Relaxed structures from a DFT study of As on Si's site next to Pt on Si's site in Si (Fd-3m)

They can include metastable forms, forms that only their symmetry keeps from distorting, and reference structures, such as a clean host or a free molecule. Many lattices were held, and may come from another functional. Learned potentials proposed many of the starting structures, and made any amorphous part.

A supercell with the defect (1 As, 1 Pt and 214 Si atoms, charge +1), relaxed in r2SCAN:
216
Lattice="16.3327 0 0 0 0 16.3327 0 -16.3327 0" pbc="T T T"
Si 14.252 -2.08 0.495
Si 11.559 -15.66 0.676
Si 6.135 -15.646 0.686
Si 3.478 -12.854 0.716
Si 8.852 -12.932 0.682
Si 14.311 -12.938 0.673
Si 0.686 -10.198 0.686
Si 6.148 -10.184 0.689
Si 11.577 -10.216 0.681
Si 3.401 -7.481 0.682
Si 8.845 -7.488 0.682
Si 14.289 -7.491 0.678
Si 0.673 -4.774 0.676
Si 6.117 -4.755 0.681
Si 11.536 -4.797 0.679
Si 3.395 -2.021 0.673
Si 8.842 -2.044 0.678
As 0.835 -15.498 0.755
Si 10.208 -14.293 2.043
Si 7.501 -11.56 2.045
Si 12.941 -11.578 2.041
Si 4.773 -8.832 2.045
Si 10.216 -8.847 2.039
Si 15.653 -8.843 2.043
Si 2.04 -6.124 2.043
Si 7.486 -6.117 2.039
Si 12.93 -6.124 2.033
Si 4.755 -3.392 2.041
Si 10.209 -3.402 2.033
Si 15.646 -3.361 1.968
Si 7.49 -0.68 2.043
Si 12.971 -0.687 1.968
Si 4.798 -14.273 2.056
Si 15.675 -14.206 2.117
Si 2.06 -11.535 2.056
Si 2.127 -0.658 2.117
Si 8.852 -15.653 3.405
Si 14.313 -15.669 3.372
Si 6.149 -12.916 3.419
Si 11.575 -12.935 3.398
Si 3.416 -10.184 3.419
Si 8.859 -10.203 3.407
Si 14.296 -10.209 3.403
Si 0.679 -7.481 3.405
Si 6.129 -7.474 3.407
Si 11.574 -7.485 3.402
Si 3.398 -4.758 3.398
Si 8.848 -4.759 3.402
Si 14.29 -4.736 3.368
Si 0.664 -2.02 3.372
Si 6.124 -2.036 3.403
Si 11.597 -2.042 3.368
Si 3.458 -15.613 3.456
Si 0.72 -12.875 3.456
Si 12.945 -14.298 4.743
Si 15.65 -6.105 4.743
Si 2.034 -3.387 4.743
Si 12.934 -3.398 4.749
Si 10.228 -0.682 4.743
Si 2.058 -14.274 4.795
Si 7.502 -14.289 4.775
Si 4.772 -11.56 4.773
Si 10.219 -11.569 4.765
Si 15.655 -11.541 4.791
Si 2.044 -8.831 4.775
Si 7.49 -8.842 4.763
Si 12.933 -8.848 4.761
Si 4.763 -6.114 4.765
Si 10.208 -6.125 4.757
Si 7.485 -3.4 4.761
Si 4.792 -0.678 4.791
Si 15.657 -0.675 4.763
Si 11.58 -15.656 6.112
Si 0.684 -15.649 6.129
Si 6.144 -15.643 6.146
Si 3.417 -12.915 6.149
Si 8.861 -12.927 6.133
Si 14.297 -12.937 6.119
Si 0.689 -10.189 6.146
Si 6.132 -10.201 6.131
Si 11.576 -10.21 6.127
Si 3.405 -7.472 6.133
Si 8.849 -7.484 6.124
Si 14.294 -7.48 6.113
Si 0.677 -4.752 6.112
Si 6.122 -4.756 6.127
Si 11.569 -4.763 6.113
Si 3.396 -2.035 6.119
Si 8.852 -2.039 6.113
Si 14.291 -2.041 6.118
Si 4.772 -14.288 7.502
Si 10.222 -14.296 7.484
Si 15.653 -14.292 7.489
Si 2.044 -11.56 7.502
Si 7.491 -11.568 7.489
Si 12.935 -11.579 7.483
Si 10.208 -8.85 7.482
Si 4.764 -8.841 7.489
Si 15.648 -8.838 7.494
Si 2.037 -6.111 7.484
Si 7.482 -6.124 7.482
Si 12.927 -6.13 7.473
Si 4.754 -3.397 7.483
Si 10.203 -3.406 7.473
Si 15.65 -3.401 7.48
Si 2.041 -0.679 7.489
Si 7.494 -0.685 7.494
Si 12.931 -0.683 7.48
Si 8.854 -15.653 8.849
Si 14.291 -15.658 8.846
Si 8.85 -10.209 8.849
Si 0.68 -7.479 8.849
Si 6.123 -7.483 8.849
Si 11.568 -7.492 8.84
Si 8.841 -4.764 8.84
Si 14.286 -4.771 8.833
Si 0.675 -2.042 8.846
Si 11.561 -2.046 8.833
Si 3.4 -15.652 8.854
Si 0.681 -12.933 8.853
Si 6.132 -12.926 8.858
Si 11.579 -12.937 8.852
Si 3.406 -10.2 8.858
Si 14.295 -10.225 8.851
Si 3.396 -4.754 8.852
Si 6.107 -2.037 8.851
Si 2.039 -14.294 10.214
Si 7.491 -14.294 10.213
Si 12.937 -14.303 10.218
Si 4.766 -11.567 10.215
Si 10.211 -11.577 10.207
Si 15.653 -11.59 10.227
Si 12.927 -8.863 10.198
Si 2.039 -8.842 10.213
Si 7.483 -8.849 10.207
Si 4.755 -6.122 10.207
Si 10.199 -6.133 10.198
Si 15.641 -6.127 10.203
Si 2.03 -3.395 10.218
Si 7.47 -3.405 10.198
Si 12.913 -3.419 10.184
Si 4.743 -0.68 10.227
Si 10.205 -0.692 10.203
Si 15.645 -0.688 10.208
Si 14.269 -2.064 11.541
Si 0.673 -15.66 11.572
Si 6.119 -15.653 11.572
Si 11.562 -15.661 11.564
Si 14.296 -12.964 11.603
Si 3.401 -12.932 11.571
Si 8.853 -12.935 11.574
Si 0.68 -10.213 11.572
Si 6.126 -10.207 11.575
Si 11.571 -10.221 11.568
Si 3.398 -7.479 11.574
Si 8.841 -7.491 11.568
Si 14.286 -7.503 11.556
Si 0.672 -4.771 11.564
Si 6.112 -4.762 11.568
Si 11.557 -4.775 11.558
Si 3.368 -2.037 11.603
Si 8.83 -2.047 11.556
Si 4.759 -14.289 12.934
Si 10.215 -14.302 12.934
Si 2.043 -11.573 12.934
Si 7.488 -11.574 12.93
Si 12.937 -11.581 12.935
Si 10.204 -8.86 12.925
Si 15.651 -8.851 12.926
Si 4.758 -8.844 12.93
Si 12.91 -6.156 12.907
Si 2.031 -6.118 12.934
Si 7.472 -6.129 12.925
Si 4.751 -3.396 12.935
Si 10.176 -3.422 12.907
Si 15.605 -3.429 12.915
Si 7.482 -0.682 12.926
Si 12.904 -0.727 12.915
Si 15.655 -14.355 12.987
Si 1.977 -0.678 12.987
Si 14.29 -15.802 14.315
Si 3.398 -15.656 14.305
Si 8.843 -15.657 14.289
Si 11.596 -12.96 14.291
Si 0.677 -12.934 14.305
Si 6.127 -12.93 14.295
Si 3.403 -10.206 14.295
Si 8.853 -10.221 14.291
Si 14.292 -10.211 14.291
Si 0.676 -7.49 14.289
Si 6.112 -7.48 14.291
Si 11.558 -7.502 14.287
Si 8.83 -4.774 14.287
Si 14.262 -4.808 14.268
Si 3.373 -4.736 14.291
Si 11.525 -2.07 14.268
Si 0.531 -2.043 14.315
Si 6.122 -2.041 14.291
Si 12.929 -8.852 15.649
Si 10.19 -6.142 15.641
Si 15.643 -6.132 15.644
Si 12.861 -3.472 15.603
Si 7.481 -3.403 15.649
Si 10.2 -0.69 15.644
Si 7.491 -14.289 15.651
Si 12.968 -14.346 15.666
Si 2.165 -14.168 15.65
Si 10.227 -11.587 15.656
Si 15.66 -11.56 15.656
Si 4.805 -11.527 15.65
Si 2.043 -8.842 15.651
Si 7.494 -8.838 15.651
Si 4.746 -6.106 15.656
Si 1.986 -3.364 15.666
Si 4.773 -0.672 15.656
Pt 15.717 -0.615 15.778
